Relaxed structures: amorphous Zr46Hf34Sc20 oxide

A learned potential made each cell by melting and quenching, and DFT then relaxed it at 0 K.

A cell of the glass, with its volume free (Hf12O65Sc6Zr16), relaxed in r2SCAN+rVV10:
99
Lattice="10.7158 0 0 0 10.7158 0 0 0 10.7158" pbc="T T T"
Zr 6.2 1.837 0.032
Zr 0.377 9.327 0.053
O 0.415 7.204 0.211
Zr 2.909 0.595 0.251
Sc 7.655 9.567 0.435
O 4.453 6.992 0.517
O 8.13 7.482 0.534
Zr 1.294 3.411 0.645
O 0.873 0.495 1.136
O 7.857 0.99 1.322
O 10.194 2.748 1.303
O 8.442 4.691 1.271
Zr 4.256 5.064 1.363
O 9.583 9.664 1.416
O 2.906 2.448 1.463
O 1.799 8.809 1.728
Zr 4.018 8.528 1.751
O 6.058 9.186 1.89
O 5.544 1.895 1.992
Hf 9.791 0.81 2.134
O 0.975 4.753 2.159
Hf 7.887 6.44 2.163
Zr 0.992 6.864 2.221
O 5.978 5.734 2.268
O 3.408 10.68 2.335
O 3.018 6.574 2.618
Hf 9.804 4.22 2.792
O 9.824 6.384 2.851
O 4.298 4.042 3.119
Zr 7.052 1.437 3.31
Hf 3.858 1.957 3.274
O 8.817 2.394 3.352
Zr 1.756 10.059 3.6
O 7.914 10.286 3.576
O 4.376 8.371 3.81
O 8.049 4.914 3.886
O 7.048 7.335 3.936
O 10.525 0.162 4.031
O 2.035 1.375 3.964
O 1.13 7.913 4.002
Hf 6.158 9.258 3.968
Hf 5.824 5.052 4.185
O 5.348 0.607 4.337
O 6.459 3.166 4.494
O 10.514 3.538 4.606
Zr 2.923 7.247 4.824
Sc 0.65 1.863 5.324
O 3.9 2.696 5.253
O 1.685 5.484 5.281
O 4.234 5.728 5.307
O 2.726 9.54 5.288
Hf 8.581 3.485 5.407
Sc 8.894 10.18 5.449
O 7.726 1.332 5.471
O 9.56 8.183 5.607
Hf 7.924 7.015 5.79
O 6.908 9.062 5.842
Zr 5.669 2.067 6.122
O 9.26 5.452 6.127
Sc 0.161 6.675 6.067
O 6.605 5.459 6.152
Hf 2.964 4.269 6.251
O 1.942 7.595 6.648
O 1.007 0.137 6.84
O 9.801 2.096 6.763
O 1.694 2.738 6.848
O 7.351 3.184 7.046
Zr 2.412 9.366 7.39
O 8.52 10.346 7.436
O 6.053 0.769 7.51
O 4.791 3.518 7.554
O 7.654 7.557 7.729
O 4.472 9.154 7.733
Hf 6.646 9.583 7.904
Hf 8.164 1.518 8.045
Zr 6.484 4.836 8.134
O 2.552 4.916 8.101
O 10.565 6.75 8.19
Zr 0.712 1.557 8.262
O 5.08 6.101 8.654
O 2.458 7.878 9.12
O 8.157 5.298 9.217
O 9.737 1.874 9.343
Sc 3.717 3.526 9.312
Zr 1.411 6.091 9.278
Zr 8.869 7.222 9.28
Hf 4.52 7.854 9.405
O 1.584 10.473 9.366
O 7.306 2.926 9.487
O 9.469 9.142 9.643
O 7.177 0.276 9.657
O 2.009 2.328 9.699
O 6.4 8.601 9.659
O 4.415 1.495 9.925
O 0.166 4.494 9.958
Sc 9.029 3.766 10.288
O 5.183 3.907 10.659
O 2.661 4.909 10.708
O 3.921 9.56 10.693

A cell of the glass, with its volume free (Hf11O66Sc8Zr16), relaxed in r2SCAN+rVV10:
101
Lattice="10.8841 0 0 0 10.8841 0 0 0 10.8841" pbc="T T T"
Zr 8.927 4.942 0.13
O 8.499 1.805 0.525
O 6.715 10.592 0.52
Sc 3.394 2.29 0.911
Hf 0.286 0.292 1.028
O 9.956 6.432 1.008
Zr 3.105 9.506 0.951
O 7.306 4.075 1.134
O 1.452 5.109 1.128
O 7.265 7.637 1.14
O 5.51 2.288 1.238
O 1.536 1.864 1.35
O 9.424 10.206 1.349
O 3.866 0.383 1.488
Hf 9.202 8.228 1.54
O 5.004 8.795 1.606
Hf 3.256 5.991 1.74
O 9.832 4.068 1.86
O 2.62 7.891 2.025
O 5.244 5.96 2.205
O 3.575 3.893 2.264
Sc 5.693 0.5 2.384
Zr 8.728 2.512 2.436
O 1.48 10.295 2.502
Zr 5.718 3.93 2.608
O 10.265 1.34 2.654
Zr 0.151 5.516 2.682
O 10.806 7.942 2.894
Zr 6.15 7.719 3.023
O 8.127 8.544 3.421
O 7.625 0.98 3.488
Sc 1.211 1.492 3.451
O 2.086 5.86 3.485
O 5.45 2.129 3.729
Sc 1.726 8.558 3.723
O 7.359 3.94 3.816
O 0.721 3.557 3.852
O 5.771 9.808 3.892
O 9.61 5.984 4.039
Zr 2.744 4.038 4.392
O 4.525 7.525 4.427
O 2.829 1.985 4.564
O 6.83 6.45 4.585
O 4.671 4.573 4.715
Sc 9.785 7.96 4.735
Zr 7.709 10.247 4.723
O 2.787 9.869 4.982
Sc 6.869 2.406 5.133
O 9.635 9.918 5.183
O 9.041 3.259 5.29
O 0.533 1.257 5.389
Hf 8.403 5.255 5.413
O 0.818 7.697 5.435
Hf 4.616 9.23 5.625
Hf 5.26 6.079 5.836
Zr 0.049 3.348 5.954
O 1.725 4.723 5.994
Hf 2.459 0.685 6.238
O 7.847 0.858 6.207
O 8.699 7.315 6.367
O 6.548 9.593 6.35
Sc 10.073 0.343 6.681
O 10.142 5.137 6.705
O 6.926 5.186 6.825
O 5.778 2.35 6.905
O 4.326 10.87 6.884
Zr 0.826 6.454 7.004
O 4.512 7.668 6.971
O 2.655 2.372 7.281
O 10.317 2.227 7.535
O 1.085 10.655 7.461
Zr 6.323 0.406 7.658
O 4.578 5.133 7.728
O 9.521 9.864 8.116
Zr 4.265 2.991 8.222
O 2.082 8.186 8.199
Zr 8.61 7.977 8.301
O 2.043 5.651 8.439
O 10.582 7.492 8.389
Zr 6.533 5.234 8.815
Hf 3.657 7.08 8.817
Hf 0.574 9.338 8.879
O 7.825 1.165 8.999
O 7.071 9.448 9.082
O 5.201 1.375 9.239
Sc 9.602 2.395 9.301
O 7.975 3.738 9.453
O 8.222 6.291 9.474
O 5.707 6.982 9.454
O 5.441 3.887 9.814
O 10.405 0.621 10.024
O 2.887 3.09 9.982
O 10.561 4.061 10.035
Zr 1.661 4.626 10.101
O 4.03 8.823 10.081
O 9.313 8.674 10.343
Hf 8.502 10.571 10.326
Zr 6.659 2.354 10.437
O 3.283 6.069 10.605
Hf 5.993 8.642 10.694
O 1.377 9.782 10.711

A cell of the glass, with its volume free (Hf12O65Sc6Zr16), relaxed in r2SCAN+rVV10:
99
Lattice="10.8155 0 0 0 10.8155 0 0 0 10.8155" pbc="T T T"
Zr 8.187 5.079 0.062
O 7.926 3.003 0.317
Hf 3.196 2.229 0.475
Zr 5.755 10.727 0.566
Sc 10.121 2.227 0.659
O 9.728 8.245 0.707
O 4.68 8.965 0.713
Hf 2.929 5.609 0.876
O 7.315 9.372 0.92
O 6.98 6.456 1.128
O 1.363 2.024 1.231
O 3.857 0.521 1.462
O 8.996 0.628 1.488
Sc 6.215 2.998 1.504
O 4.553 4.217 1.675
Hf 0.173 6.824 1.725
Hf 3.043 9.447 1.831
O 9.331 5.629 1.917
O 3.899 6.813 2.248
Zr 8.116 7.879 2.177
O 6.27 1.199 2.361
O 1.557 5.422 2.465
O 10.232 2.781 2.649
O 1.67 8.005 2.625
Zr 5.635 5.819 2.707
O 1.452 10.465 2.695
O 7.085 4.295 2.795
O 9.958 7.805 3.241
Hf 1.019 1.545 3.296
Zr 8.291 0.613 3.362
O 7.854 9.462 3.433
Zr 8.983 4.097 3.528
O 4.381 9.791 3.494
O 2.924 2.033 3.636
O 6.656 7.295 3.67
Sc 2.668 6.293 3.927
Zr 4.631 1.083 3.995
O 10.208 0.168 4.062
Hf 0.506 9.102 4.062
O 8.276 2.39 4.436
O 4.491 5.35 4.353
Zr 6.112 9.144 4.575
O 6.602 0.331 4.722
O 5.46 2.602 5.149
O 0.422 2.221 5.193
O 9.327 5.003 5.19
O 1.88 7.696 5.301
O 1.558 10.335 5.387
O 2.209 4.964 5.561
O 4.631 8.052 5.627
O 10.063 9.025 5.711
O 4.224 0.188 5.876
Hf 4.562 4.196 5.988
Sc 7.249 1.787 6.089
Hf 3.085 9.316 6.207
Zr 10.561 0.344 6.304
O 6.447 5.019 6.403
O 6.869 9.044 6.433
O 3.159 2.698 6.604
Zr 1.186 3.268 6.7
O 8.659 0.489 6.769
Sc 5.999 7.062 6.867
Zr 8.479 4.953 7.008
Hf 2.161 6.38 7.049
O 8.124 6.933 7.005
O 4.212 5.773 7.36
Zr 9.665 8.207 7.434
O 10.348 4.12 7.587
O 6.102 1.015 7.669
Hf 4.058 1.292 7.716
O 0.834 1.504 7.698
O 7.83 3.086 7.675
O 0.285 6.837 7.816
O 2.914 8.014 7.86
O 0.189 9.794 7.971
O 2.977 10.368 7.959
O 4.977 3.153 8.241
O 1.902 4.769 8.252
Zr 6.779 9.922 8.252
O 5.71 8.116 8.57
O 8.536 9.12 8.913
Zr 1.342 0.037 9.222
Zr 6.756 2.496 9.245
Sc 4.495 4.889 9.186
Hf 0.162 5.218 9.239
O 8.964 5.791 9.193
O 2.849 1.506 9.512
O 5.052 10.385 9.454
Hf 3.951 8.6 9.575
O 7.411 0.489 9.93
O 6.407 4.561 9.893
O 3.87 6.621 10.215
O 10.494 0.58 10.251
O 3.072 4.062 10.453
O 10.216 4.04 10.639
O 2.279 9.498 10.613
Zr 9.007 10.044 10.73
O 5.303 2.014 10.773
O 1.125 6.302 10.796

A cell of the glass, with its volume free (Hf12O68Sc8Zr16), relaxed in r2SCAN+rVV10:
104
Lattice="11.0378 0 0 0 11.0378 0 0 0 11.0378" pbc="T T T"
O 9.605 1.012 0.006
O 5.618 4.586 0.03
O 6.273 10.642 0.03
O 7.258 2.108 0.076
O 1.48 4.324 0.056
Zr 8.456 10.361 0.054
Zr 3.5 7.82 0.188
O 4.082 2.202 0.327
O 9.722 3.464 0.339
O 9.993 9.099 0.557
Sc 2.681 0.516 0.861
Sc 6.648 6.15 0.936
O 10.527 6.475 0.951
O 5.421 7.622 1.249
O 1.58 7.819 1.159
O 3.446 5.962 1.252
O 7.603 8.899 1.33
O 1.131 1.799 1.434
Zr 4.173 3.963 1.427
Hf 8.629 2.062 1.691
Sc 9.461 4.97 1.693
Zr 1.379 5.644 1.731
Zr 5.724 9.628 1.742
O 4.456 0.271 1.988
O 8.277 0.138 2.073
O 1.504 10.474 2.106
O 7.802 3.896 2.183
O 8.205 6.453 2.198
Zr 9.24 8.119 2.234
O 3.73 8.729 2.257
O 2.51 4.004 2.571
O 5.552 5.268 2.607
O 10.097 2.404 3.125
O 10.875 4.922 3.055
Zr 1.831 8.794 3.169
Zr 0.616 0.918 3.277
O 4.817 2.955 3.294
Hf 4.319 6.843 3.261
O 2.096 6.625 3.394
O 10.877 8.27 3.418
O 7.147 1.865 3.571
O 6.231 10.337 3.573
Hf 4.904 0.904 3.776
Hf 6.613 3.946 3.797
O 2.664 1.426 3.896
O 10.025 10.853 3.874
Hf 8.008 0.08 4.203
O 8.443 8.828 4.192
Sc 3.086 3.514 4.453
O 5.655 7.736 4.506
Hf 10.74 3.745 4.737
O 3.943 5.4 4.749
O 3.189 8.158 4.693
O 1.242 10.22 4.75
O 7.608 5.436 4.774
O 4.04 10.63 5.01
O 1.495 4.468 5.162
Zr 10.316 9.163 5.225
O 0.58 1.881 5.335
Hf 2.274 6.412 5.533
Sc 7.393 7.429 5.48
O 0.698 7.752 5.847
Hf 2.339 0.507 5.853
O 6.562 0.657 5.887
O 6.47 3.42 5.898
O 9.259 2.791 5.954
Zr 4.518 8.938 6.042
O 3.756 2.108 6.121
O 10.002 5.18 6.081
O 9.123 10.782 6.213
Zr 8.128 4.497 6.589
O 9.185 7.964 6.633
O 6.47 8.9 6.78
O 3.636 7.321 6.966
Hf 10.223 1.428 7.118
Zr 5.511 2.078 7.057
Sc 10.758 6.646 7.213
O 7.161 6.234 7.346
O 3.207 10.179 7.307
O 0.953 0.431 7.416
O 1.535 5.781 7.391
Zr 7.406 10.577 7.564
O 4.415 4.7 8.041
O 8.486 1.165 8.271
O 5.738 0.421 8.425
Hf 3.19 6.16 8.485
O 7.973 4.126 8.579
Sc 8.155 7.508 8.654
O 10.623 2.558 8.787
O 5.818 2.845 8.924
Hf 2.022 10.471 8.944
Zr 6.074 5.026 9.137
O 10.039 6.923 9.089
O 0.481 9.377 9.242
O 8.103 9.492 9.191
Sc 8.73 2.614 9.661
O 4.636 6.848 9.74
O 2.033 7.137 9.86
O 1.875 1.108 10.03
O 7.367 6.426 10.13
Hf 5.616 1.406 10.325
Zr 0.191 7.834 10.492
O 3.205 9.858 10.598
Zr 0.574 2.619 10.72

A cell of the glass, with its volume free (Hf12O65Sc6Zr16), relaxed in r2SCAN+rVV10:
99
Lattice="10.6692 0 0 0 10.6692 0 0 0 10.6692" pbc="T T T"
O 3.141 9.834 0.084
Zr 8.179 1.685 0.22
O 1.413 4.969 0.298
Hf 10.388 6.625 0.268
O 1.183 7.941 0.254
Hf 7.554 5.429 0.452
O 3.082 1.83 0.706
O 6.235 1.532 0.816
O 6.173 8.784 0.82
O 3.737 7.484 1.143
O 5.776 5.541 1.246
O 7.67 3.661 1.398
O 8.474 6.888 1.462
O 1.131 0.039 1.571
O 3.609 4.49 1.63
Zr 2.393 8.894 1.891
O 9.084 1.428 2.135
Zr 5.59 3.372 2.058
O 0.16 6.128 2.196
Sc 1.593 4.647 2.33
Zr 7.198 8.576 2.414
O 9.21 9.016 2.468
Sc 2.79 1.479 2.716
Zr 4.405 6.352 2.677
O 3.54 10.385 2.752
Zr 10.247 10.655 2.916
O 0.16 3.39 3.008
O 4.674 2.078 3.292
Zr 8.83 3.412 3.258
O 6.093 7.198 3.379
O 0.9 8.536 3.422
Hf 9.821 7.2 3.533
O 2.523 5.886 3.59
O 3.561 8.13 3.561
O 7.007 2.711 3.654
O 2.475 3.235 3.805
O 5.313 4.73 3.823
O 8.587 5.333 3.82
O 6.505 9.952 3.801
O 1.064 0.871 4.115
Sc 4.48 9.752 4.411
O 8.127 7.826 4.618
Sc 6.936 6.012 4.81
Hf 0.873 2.763 4.946
O 9.59 10.203 4.916
Sc 3.493 4.606 4.977
Hf 2.171 7.527 4.987
O 0.313 6.59 5.075
Hf 5.796 2.184 5.169
O 9.512 2.731 5.169
O 3.987 6.533 5.512
Hf 7.62 9.652 5.547
O 2.456 9.453 5.626
O 4.389 0.759 5.68
O 7.205 0.92 6.101
O 1.72 4.232 6.132
Zr 0.652 10.393 6.084
O 4.475 3.382 6.17
O 5.56 9.114 6.211
O 7.078 3.439 6.43
O 1.464 1.568 6.543
O 6.253 6.094 6.752
Zr 0.249 5.679 6.936
O 8.987 6.087 6.855
O 2.102 6.899 7.039
Zr 8.694 2.292 7.092
O 0.284 8.759 7.289
O 9.697 0.546 7.441
Sc 2.995 2.596 7.446
O 8.024 8.898 7.39
Hf 4.359 6.87 7.483
Zr 4.608 10.424 7.479
O 10.206 3.739 7.702
Hf 7.672 6.965 8.04
O 5.059 1.997 8.146
Zr 6.019 3.886 8.112
O 3.504 8.841 8.146
O 4.308 4.965 8.234
O 2.981 0.905 8.74
O 5.811 7.61 8.783
Hf 1.653 8.045 8.804
Zr 9.413 9.61 8.759
O 0.506 6.214 8.918
O 7.807 2.542 8.975
O 2.267 3.54 9.07
O 7.153 5.288 9.174
O 5.449 10.372 9.322
O 0.7 9.864 9.393
O 3.319 6.834 9.461
O 9.027 7.64 9.546
Zr 0.27 3.799 9.596
Hf 4.696 1.446 10.129
Zr 3.401 4.875 10.221
Zr 4.675 8.538 10.211
Hf 1.641 0.669 10.324
O 0.002 1.967 10.291
O 5.063 3.497 10.27
O 8.556 10.572 10.272
O 9.483 4.787 10.592

A cell of the glass, with its volume free (Hf12O68Sc8Zr16), relaxed in r2SCAN+rVV10:
104
Lattice="10.9337 0 0 0 10.9337 0 0 0 10.9337" pbc="T T T"
O 2.021 1.809 0.023
O 5.625 5.01 0.004
O 0.865 7.849 0.019
O 2.984 6.258 0.063
O 4.597 8.443 0.138
O 9.093 6.04 0.197
Zr 2.363 4.077 0.398
O 2.445 10.043 0.501
O 10.681 10.658 0.54
Hf 9.991 4.146 0.656
O 8.734 8.673 0.654
O 4.075 3.039 0.894
Hf 6.5 9.203 0.911
Hf 3.816 0.97 1.135
O 9.639 2.027 1.091
Sc 7.158 5.799 1.225
Zr 2.749 8.114 1.184
O 7.634 0.023 1.357
Hf 0.54 1.259 1.575
O 0.762 3.325 1.633
O 8.203 4.091 1.686
Zr 7.617 1.972 1.847
Zr 10.13 7.522 1.785
O 10.917 5.646 1.941
O 4.944 10.349 1.93
O 5.648 1.948 2.179
O 2.853 4.692 2.356
O 1.095 7.943 2.566
O 2.486 1.243 2.658
Sc 4.681 3.773 2.738
O 8.456 6.532 2.716
O 6.409 8.212 2.671
O 6.187 5.045 2.923
O 3.574 8.111 3.09
O 9.529 8.853 3.312
Zr 1.034 4.64 3.378
O 10.773 0.922 3.486
O 8.181 2.527 3.808
Zr 4.921 9.523 3.775
Hf 7.996 4.703 3.919
O 10.005 4.312 4.068
Zr 7.862 7.942 4.17
O 4.276 2.894 4.504
Zr 1.91 7.759 4.456
O 1.512 9.836 4.672
Zr 10.422 10.083 4.746
Zr 2.759 1.458 4.762
Hf 9.971 2.377 4.803
O 1.21 3.069 4.795
O 1.853 5.739 4.804
O 6.658 9.744 4.751
O 3.991 10.854 4.953
O 8.444 6.268 5.21
O 6.851 4.282 5.616
O 0.195 7.795 5.554
O 9.5 0.67 5.712
O 6.218 7.502 5.784
O 8.815 8.997 5.829
O 3.226 8.322 5.947
O 1.551 0.892 6.282
Zr 5.13 3.5 6.326
O 4.004 5.094 6.34
Sc 2.116 4.244 6.441
Hf 6.948 9.249 6.72
Zr 2.12 9.911 6.82
O 3.392 2.522 6.876
O 9.638 2.908 6.859
Sc 7.388 5.904 6.928
Sc 4.505 7.033 6.9
O 0.005 10.018 6.856
Zr 10.204 8.182 7.27
O 6.444 0.132 7.416
Sc 10.599 1.11 7.5
O 1.229 5.526 7.585
O 8.085 7.785 7.847
O 1.008 2.911 7.974
O 5.365 8.699 8.031
O 3.438 10.892 8.047
O 8.42 4.767 8.133
O 6.066 2.987 8.158
O 5.797 5.996 8.202
Sc 10.512 4.485 8.307
O 1.333 8.54 8.364
Hf 8.125 2.762 8.612
O 3.384 6.94 8.588
Hf 2.518 1.83 8.695
O 9.034 0.969 8.811
O 10.323 6.693 8.759
Hf 5.291 10.52 8.848
O 1.057 0.381 8.871
Hf 1.531 6.608 9.293
O 9.823 9.268 9.318
O 3.371 3.631 9.446
O 9.649 3.404 9.783
Zr 8.674 7.55 9.836
Zr 4.914 6.694 9.91
O 6.921 10.008 9.991
O 4.579 1.119 10.126
Zr 5.332 3.169 10.107
Hf 0.831 9.748 10.062
O 0.763 4.859 10.24
O 7.196 2.428 10.516
Sc 8.808 10.811 10.536
O 6.785 7.321 10.734
